Relaxed structures from a DFT study of the reaction O-H* + GaMe3 → O-GaMe2* + CH4 (first ligand exchange) on hydroxylated monoclinic ZrO2(-111), with 2.3 terminal OH, 2.3 bridging OH and 2.3 H2O per nm²

They can include metastable forms and reference structures, such as a clean host or a free molecule. Learned potentials proposed many of the starting structures, and made any amorphous part.

A slab (C2GaH29O84Zr36), relaxed in r2SCAN+rVV10 with the first 54 atoms held:
152
Lattice="11.9703 0 0 -4.9808 11.1149 0 0 0 27.5" pbc="T T F"
H 5.86 0.413 6.001
H 0.212 4.119 6
H 6.529 7.819 6
H 2.756 1.686 6.136
H 9.077 5.382 6.142
H 3.428 9.094 6.138
O 3.111 2.58 6.241
H 2.304 3.185 6.204
O -2.541 6.278 6.242
H 8.622 6.88 6.203
O 3.781 9.988 6.242
H 2.974 10.592 6.203
O 6.649 0.411 6.551
O 0.999 4.117 6.552
O 7.317 7.815 6.551
H 7.423 2.475 6.791
H 1.771 6.178 6.792
H -3.879 9.885 6.791
O 7.936 3.178 7.227
O 2.284 6.882 7.227
O -3.366 10.587 7.227
O 10.723 0.509 7.805
O 5.073 4.215 7.805
O -0.578 7.92 7.805
O 4.259 0.51 7.94
O -1.391 4.214 7.941
O 4.928 7.92 7.941
Zr 9.599 2.321 8.351
Zr 3.822 2.596 8.441
Zr 3.948 6.026 8.35
Zr -1.828 6.301 8.441
Zr -1.702 9.731 8.35
Zr 4.492 10.006 8.441
O 8.315 0.715 8.514
O 2.665 4.42 8.515
O -2.986 8.125 8.513
Zr 6.312 0.16 8.611
O 1.773 2 8.565
Zr 0.662 3.865 8.612
O 8.094 5.705 8.568
Zr 6.982 7.569 8.611
O 2.442 9.41 8.565
Zr 0.514 0.441 8.912
Zr 6.833 4.146 8.912
Zr 1.183 7.851 8.911
O 5.869 2.146 9.228
O 0.219 5.851 9.228
O 6.539 9.556 9.228
O -0.573 2.288 9.497
O 5.747 5.994 9.497
O 0.096 9.698 9.497
O 8.567 3.174 9.825
O 2.917 6.88 9.825
O -2.733 10.584 9.825
O 3.773 2.895 10.492
O -1.877 6.604 10.498
O 4.441 10.305 10.493
O 6.675 0.197 10.877
O 1.024 3.912 10.881
O 7.347 7.607 10.883
O 0.219 0.333 11.048
O 6.541 4.04 11.048
O 0.893 7.743 11.051
Zr 5.519 2.041 11.399
Zr -0.143 5.753 11.409
Zr 6.189 9.452 11.401
O -1.406 4.161 11.647
O 4.249 0.458 11.655
Zr -0.258 2.349 11.659
Zr 6.065 6.051 11.66
O 4.917 7.868 11.652
Zr 0.415 9.755 11.66
O 9.738 1.734 11.845
Zr 8.588 3.554 11.848
O 4.082 5.442 11.839
Zr 2.941 7.265 11.844
O -1.561 9.144 11.844
Zr -2.712 10.966 11.842
Zr 8.471 0.147 12.078
Zr 2.821 3.853 12.071
Zr -2.821 7.555 12.091
O 1.784 1.864 12.433
O 2.459 9.27 12.45
O 8.107 5.562 12.452
O 7.309 1.996 12.611
O 1.656 5.704 12.633
O -3.988 9.405 12.611
O 4.566 3 12.982
O -1.079 6.693 13.003
O 5.233 10.405 12.985
O -0.248 2.725 13.691
O 6.061 6.404 13.689
O 0.426 10.111 13.689
O 8.917 3.603 14.006
O 3.259 7.318 13.998
O -2.389 11.033 13.99
O 8.117 0.046 14.243
O 2.467 3.75 14.231
O -3.187 7.454 14.251
Zr 1.505 1.749 14.573
Zr 7.82 5.458 14.587
Zr 2.168 9.163 14.596
Zr 2.007 5.731 14.839
O 0.241 0.185 14.907
Zr 7.673 2.027 14.869
O 6.562 3.898 14.927
Zr -3.631 9.441 14.859
O 5.666 1.479 14.958
Zr 4.515 3.302 15.026
O 0.027 5.172 15.04
O 0.926 7.59 14.966
O 6.329 8.878 14.959
Zr 5.184 10.71 15.032
Zr -1.145 7.014 15.089
Zr -1.272 3.568 15.187
Zr 5.044 7.29 15.163
Zr -0.605 10.997 15.155
O -1.585 9.118 15.52
O 9.724 1.675 15.558
O 4.042 5.393 15.566
O 3.264 1.694 15.687
O -2.398 5.385 15.684
O 3.927 9.098 15.696
O 0.423 2.665 16.25
O 6.714 6.43 16.273
O 1.067 10.147 16.269
H 0.949 3.34 16.709
H 7.229 7.138 16.701
H 1.579 10.849 16.708
O 7.327 1.781 16.929
O -3.968 9.159 16.917
O 1.765 5.308 16.981
O 5.22 3.332 17.239
O -0.623 7.124 17.225
O 5.901 10.719 17.234
H 11.235 0.499 17.341
H 6.02 2.719 17.278
H 5.591 4.222 17.326
H -0.243 8.008 17.319
H 6.704 10.113 17.275
H 2.64 5.29 17.388
H 8.112 1.784 17.486
H -3.175 9.128 17.461
H -1.647 4.349 17.818
Ga 0.372 5.866 18.279
C -0.868 4.374 18.589
H -0.384 3.399 18.653
H 1.867 7.752 19.134
H -1.393 4.547 19.532
C 1.411 6.873 19.598
H 2.213 6.264 20.022
H 0.789 7.214 20.426

A slab (C2GaH29O84Zr36), relaxed in r2SCAN+rVV10 with the first 54 atoms held:
152
Lattice="11.9703 0 0 -4.9808 11.1149 0 0 0 27.5" pbc="T T F"
H 5.86 0.413 6.001
H 0.212 4.119 6
H 6.529 7.819 6
H 2.756 1.686 6.136
H 9.077 5.382 6.142
H 3.428 9.094 6.138
O 3.111 2.58 6.241
H 2.304 3.185 6.204
O -2.541 6.278 6.242
H 8.622 6.88 6.203
O 3.781 9.988 6.242
H 2.974 10.592 6.203
O 6.649 0.411 6.551
O 0.999 4.117 6.552
O 7.317 7.815 6.551
H 7.423 2.475 6.791
H 1.771 6.178 6.792
H -3.879 9.885 6.791
O 7.936 3.178 7.227
O 2.284 6.882 7.227
O -3.366 10.587 7.227
O 10.723 0.509 7.805
O 5.073 4.215 7.805
O -0.578 7.92 7.805
O 4.259 0.51 7.94
O -1.391 4.214 7.941
O 4.928 7.92 7.941
Zr 9.599 2.321 8.351
Zr 3.822 2.596 8.441
Zr 3.948 6.026 8.35
Zr -1.828 6.301 8.441
Zr -1.702 9.731 8.35
Zr 4.492 10.006 8.441
O 8.315 0.715 8.514
O 2.665 4.42 8.515
O -2.986 8.125 8.513
Zr 6.312 0.16 8.611
O 1.773 2 8.565
Zr 0.662 3.865 8.612
O 8.094 5.705 8.568
Zr 6.982 7.569 8.611
O 2.442 9.41 8.565
Zr 0.514 0.441 8.912
Zr 6.833 4.146 8.912
Zr 1.183 7.851 8.911
O 5.869 2.146 9.228
O 0.219 5.851 9.228
O 6.539 9.556 9.228
O -0.573 2.288 9.497
O 5.747 5.994 9.497
O 0.096 9.698 9.497
O 8.567 3.174 9.825
O 2.917 6.88 9.825
O -2.733 10.584 9.825
O 3.771 2.89 10.495
O -1.88 6.598 10.498
O 4.44 10.302 10.493
O 6.674 0.199 10.877
O 1.022 3.911 10.882
O 7.346 7.605 10.885
O 0.218 0.333 11.047
O 6.541 4.039 11.049
O 0.893 7.741 11.05
Zr 5.518 2.041 11.402
Zr -0.143 5.752 11.409
Zr 6.188 9.452 11.401
O 4.251 0.458 11.666
Zr -0.259 2.348 11.66
O -1.406 4.162 11.657
Zr 6.065 6.049 11.661
O 4.92 7.867 11.66
Zr 0.415 9.751 11.656
O 9.735 1.736 11.841
Zr 8.587 3.556 11.85
O 4.08 5.441 11.831
Zr 2.942 7.265 11.844
O -1.564 9.143 11.838
Zr -2.713 10.965 11.84
Zr 8.471 0.148 12.077
Zr 2.821 3.852 12.073
Zr -2.821 7.552 12.093
O 1.781 1.862 12.435
O 2.46 9.27 12.446
O 8.103 5.56 12.461
O 7.308 1.998 12.613
O 1.657 5.701 12.633
O -3.987 9.406 12.611
O 4.573 3.013 12.987
O -1.076 6.695 13.001
O 5.236 10.416 12.981
O -0.256 2.713 13.693
O 6.048 6.376 13.694
O 0.422 10.084 13.684
O 8.897 3.599 14.014
O 3.256 7.319 13.995
O -2.394 11.036 13.989
O 8.117 0.039 14.239
O 2.464 3.74 14.231
O -3.189 7.45 14.247
Zr 1.503 1.749 14.576
Zr 7.809 5.458 14.607
Zr 2.168 9.155 14.593
Zr 2.005 5.727 14.832
O 0.242 0.184 14.923
O 5.66 1.462 14.911
Zr 7.664 2.018 14.87
O 6.321 8.882 14.934
Zr -3.636 9.438 14.854
Zr 4.526 3.314 15.033
O 6.557 3.886 15.011
O 0.023 5.166 15.036
O 0.926 7.583 14.973
Zr 5.18 10.706 15.029
Zr -1.146 7.01 15.087
Zr -0.606 10.989 15.136
Zr -1.28 3.564 15.185
Zr 5.047 7.284 15.171
O 4.032 5.39 15.548
O -1.591 9.116 15.519
O 9.714 1.674 15.565
O 3.258 1.69 15.709
O -2.397 5.385 15.682
O 3.927 9.094 15.698
O 6.739 6.482 16.248
O 0.42 2.671 16.252
O 1.062 10.151 16.265
H 0.94 3.366 16.69
H 7.246 7.202 16.669
H 1.583 10.861 16.686
O 7.301 1.7 16.926
O -3.981 9.118 16.91
O 1.77 5.285 16.974
O -0.618 7.123 17.223
O 5.893 10.703 17.238
H 11.236 0.479 17.342
H 5.998 2.581 17.275
O 5.107 3.064 17.27
H -0.225 8.002 17.307
H 6.69 10.09 17.277
H 2.649 5.3 17.373
H 8.081 1.728 17.488
H -3.187 9.066 17.452
H 4.476 2.444 17.652
H -1.664 4.362 17.834
Ga 0.377 5.859 18.269
H -0.397 3.398 18.646
C -0.872 4.377 18.593
H 1.928 7.714 19.091
H -1.381 4.552 19.544
C 1.444 6.86 19.572
H 2.227 6.234 20.006
H 0.83 7.238 20.392

A slab (C2GaH29O84Zr36), relaxed in r2SCAN+rVV10 with the first 54 atoms held:
152
Lattice="11.9703 0 0 -4.9808 11.1149 0 0 0 27.5" pbc="T T F"
H 5.86 0.413 6.001
H 0.212 4.119 6
H 6.529 7.819 6
H 2.756 1.686 6.136
H 9.077 5.382 6.142
H 3.428 9.094 6.138
O 3.111 2.58 6.241
H 2.304 3.185 6.204
O -2.541 6.278 6.242
H 8.622 6.88 6.203
O 3.781 9.988 6.242
H 2.974 10.592 6.203
O 6.649 0.411 6.551
O 0.999 4.117 6.552
O 7.317 7.815 6.551
H 7.423 2.475 6.791
H 1.771 6.178 6.792
H -3.879 9.885 6.791
O 7.936 3.178 7.227
O 2.284 6.882 7.227
O -3.366 10.587 7.227
O 10.723 0.509 7.805
O 5.073 4.215 7.805
O -0.578 7.92 7.805
O 4.259 0.51 7.94
O -1.391 4.214 7.941
O 4.928 7.92 7.941
Zr 9.599 2.321 8.351
Zr 3.822 2.596 8.441
Zr 3.948 6.026 8.35
Zr -1.828 6.301 8.441
Zr -1.702 9.731 8.35
Zr 4.492 10.006 8.441
O 8.315 0.715 8.514
O 2.665 4.42 8.515
O -2.986 8.125 8.513
Zr 6.312 0.16 8.612
O 1.773 2 8.566
Zr 0.662 3.864 8.612
O 8.094 5.704 8.568
Zr 6.982 7.569 8.612
O 2.442 9.41 8.565
Zr 0.514 0.441 8.912
Zr 6.834 4.146 8.912
Zr 1.183 7.85 8.912
O 5.869 2.146 9.228
O 0.219 5.851 9.228
O 6.539 9.556 9.228
O -0.573 2.288 9.497
O 5.747 5.994 9.497
O 0.096 9.698 9.497
O 8.567 3.174 9.825
O 2.917 6.88 9.825
O -2.733 10.584 9.825
O 3.771 2.894 10.493
O -1.877 6.6 10.492
O 4.442 10.308 10.497
O 6.676 0.197 10.882
O 1.025 3.902 10.877
O 7.344 7.617 10.881
O 6.538 4.038 11.048
O 0.89 7.744 11.049
O 0.224 0.333 11.05
Zr 5.519 2.042 11.4
Zr -0.132 5.746 11.399
Zr 6.177 9.457 11.409
O 4.914 7.866 11.647
O 4.247 0.458 11.653
Zr -0.255 2.344 11.66
O -1.401 4.163 11.655
Zr 6.061 6.054 11.659
Zr 0.414 9.756 11.659
O 9.739 1.734 11.843
Zr 8.588 3.556 11.842
O 4.087 5.439 11.844
Zr 2.937 7.259 11.848
O -1.569 9.147 11.839
Zr -2.71 10.971 11.844
Zr 8.48 0.145 12.09
Zr 2.821 3.852 12.078
Zr -2.83 7.559 12.071
O 8.103 5.568 12.433
O 1.789 1.86 12.45
O 2.456 9.267 12.451
O 7.313 1.995 12.611
O 1.658 5.7 12.611
O -3.994 9.409 12.633
O 4.564 2.996 12.985
O -1.084 6.706 12.983
O 5.24 10.398 13.001
O -0.244 2.701 13.688
O 6.071 6.429 13.69
O 0.41 10.107 13.689
O 8.911 3.624 13.989
O 3.265 7.307 14.006
O -2.392 11.022 13.998
O 8.113 0.044 14.25
O 2.467 3.751 14.242
O -3.184 7.455 14.23
Zr 1.498 1.753 14.596
Zr 7.824 5.454 14.572
Zr 2.169 9.162 14.587
Zr -3.644 9.436 14.839
Zr 7.669 2.03 14.858
O 6.561 3.889 14.908
Zr 2.021 5.731 14.869
O 0.912 7.602 14.931
O 0.255 0.18 14.966
O 5.658 1.468 14.958
Zr 4.514 3.3 15.032
O 0.015 5.183 14.955
Zr -1.136 7.007 15.026
O 6.346 8.877 15.039
Zr 5.175 10.718 15.088
Zr -1.275 3.587 15.155
Zr 5.047 7.272 15.187
Zr -0.606 10.994 15.163
O 9.715 1.708 15.519
O 4.073 5.381 15.559
O -1.609 9.098 15.567
O 3.257 1.688 15.696
O -2.388 5.399 15.687
O 3.922 9.089 15.683
O 6.743 6.371 16.249
O 0.397 2.738 16.269
O 1.064 10.138 16.272
H 0.909 3.441 16.707
H 7.268 7.047 16.708
H 1.579 10.848 16.697
O 7.333 1.74 16.915
O 1.673 5.473 16.928
O -3.886 9.015 16.981
O 5.232 3.308 17.235
O -0.431 7.029 17.239
O 5.692 10.832 17.223
H 11.053 0.601 17.316
H 6.033 2.7 17.275
H 5.589 4.201 17.342
H 0.367 6.414 17.278
H -0.059 7.917 17.332
H -3.011 8.998 17.387
H 8.127 1.706 17.459
H 2.458 5.475 17.484
H 4.672 8.058 17.826
Ga 6.691 9.578 18.278
C 5.455 8.082 18.593
H 5.941 7.109 18.652
H 1.258 0.314 19.093
H 4.935 8.252 19.539
C -4.244 10.604 19.586
H -3.496 9.985 20.084
H -4.886 11.028 20.36

A slab (C2GaH29O84Zr36), relaxed in r2SCAN+rVV10 with the first 54 atoms held:
152
Lattice="11.9703 0 0 -4.9808 11.1149 0 0 0 27.5" pbc="T T F"
H 5.86 0.413 6.001
H 0.212 4.119 6
H 6.529 7.819 6
H 2.756 1.686 6.136
H 9.077 5.382 6.142
H 3.428 9.094 6.138
O 3.111 2.58 6.241
H 2.304 3.185 6.204
O -2.541 6.278 6.242
H 8.622 6.88 6.203
O 3.781 9.988 6.242
H 2.974 10.592 6.203
O 6.649 0.411 6.551
O 0.999 4.117 6.552
O 7.317 7.815 6.551
H 7.423 2.475 6.791
H 1.771 6.178 6.792
H -3.879 9.885 6.791
O 7.936 3.178 7.227
O 2.284 6.882 7.227
O -3.366 10.587 7.227
O 10.723 0.509 7.805
O 5.073 4.215 7.805
O -0.578 7.92 7.805
O 4.259 0.51 7.94
O -1.391 4.214 7.941
O 4.928 7.92 7.941
Zr 9.599 2.321 8.351
Zr 3.822 2.596 8.441
Zr 3.948 6.026 8.35
Zr -1.828 6.301 8.441
Zr -1.702 9.731 8.35
Zr 4.492 10.006 8.441
O 8.315 0.715 8.514
O 2.665 4.42 8.515
O -2.986 8.125 8.513
Zr 6.312 0.16 8.611
O 1.773 2 8.565
Zr 0.662 3.865 8.612
O 8.094 5.705 8.568
Zr 6.982 7.569 8.611
O 2.442 9.41 8.565
Zr 0.514 0.441 8.912
Zr 6.833 4.146 8.912
Zr 1.183 7.851 8.911
O 5.869 2.146 9.228
O 0.219 5.851 9.228
O 6.539 9.556 9.228
O -0.573 2.288 9.497
O 5.747 5.994 9.497
O 0.096 9.698 9.497
O 8.567 3.174 9.825
O 2.917 6.88 9.825
O -2.733 10.584 9.825
O 3.771 2.889 10.494
O -1.88 6.597 10.492
O 4.44 10.304 10.501
O 6.675 0.197 10.884
O 1.024 3.901 10.878
O 7.342 7.615 10.882
O 0.224 0.334 11.05
O 6.54 4.036 11.048
O 0.89 7.745 11.047
Zr 5.52 2.041 11.401
Zr -0.133 5.746 11.399
Zr 6.175 9.457 11.412
O 4.247 0.459 11.662
Zr -0.255 2.343 11.663
O -1.399 4.162 11.665
Zr 6.064 6.049 11.656
O 4.916 7.865 11.659
Zr 0.414 9.756 11.66
O 9.737 1.734 11.837
Zr 8.59 3.554 11.846
O 4.085 5.438 11.837
Zr 2.937 7.26 11.845
O -1.571 9.149 11.837
Zr -2.711 10.973 11.843
Zr 8.481 0.143 12.097
Zr 2.822 3.85 12.077
Zr -2.831 7.558 12.071
O 8.107 5.565 12.438
O 1.785 1.859 12.457
O 2.454 9.268 12.452
O 7.314 1.992 12.616
O 1.658 5.7 12.607
O -3.994 9.413 12.628
O 4.57 3.002 12.985
O -1.082 6.717 12.976
O 5.245 10.409 13.008
O -0.259 2.671 13.695
O 6.071 6.398 13.686
O 0.406 10.103 13.69
O 8.907 3.623 13.995
O 3.258 7.306 13.995
O -2.415 11.021 14.006
O 2.465 3.747 14.236
O -3.187 7.448 14.231
O 8.117 0.033 14.259
Zr 1.491 1.757 14.61
Zr 7.821 5.45 14.582
Zr 2.167 9.16 14.589
Zr -3.65 9.433 14.836
Zr 7.671 2.025 14.861
O 6.565 3.888 14.933
O 0.005 5.184 14.925
Zr 2.016 5.728 14.859
O 0.913 7.6 14.943
O 5.658 1.464 14.955
Zr 4.514 3.299 15.031
Zr -1.139 7.002 15.021
O 6.342 8.866 14.976
O 0.25 0.176 15.067
Zr 5.195 10.733 15.102
Zr -1.273 3.581 15.166
Zr 5.044 7.272 15.158
Zr -0.61 10.992 15.161
O 9.715 1.701 15.518
O 4.064 5.38 15.553
O -1.602 9.09 15.557
O 3.26 1.69 15.689
O -2.39 5.396 15.694
O 3.908 9.06 15.707
O 0.43 2.794 16.245
O 6.711 6.403 16.271
O 1.061 10.145 16.274
H 0.932 3.515 16.671
H 7.24 7.083 16.721
H 1.568 10.871 16.684
O 7.337 1.712 16.917
O 1.653 5.434 16.915
O -3.857 9.028 16.969
O 5.227 3.291 17.24
O -0.438 7.017 17.239
H 6.022 2.678 17.279
H 0.351 6.391 17.278
H -0.051 7.899 17.327
H -2.95 8.949 17.291
O 5.504 10.525 17.271
H 5.592 4.179 17.357
H 8.137 1.698 17.453
H 2.435 5.411 17.474
H 4.783 9.925 17.5
H 1.155 1.084 17.996
Ga 7.009 9.958 18.342
C 1.099 0.389 18.835
H 5.723 7.78 18.771
H 2.114 0.096 19.116
C 6.265 8.486 19.408
H 0.664 0.922 19.683
H 7.051 7.923 19.915
H 5.572 8.846 20.171
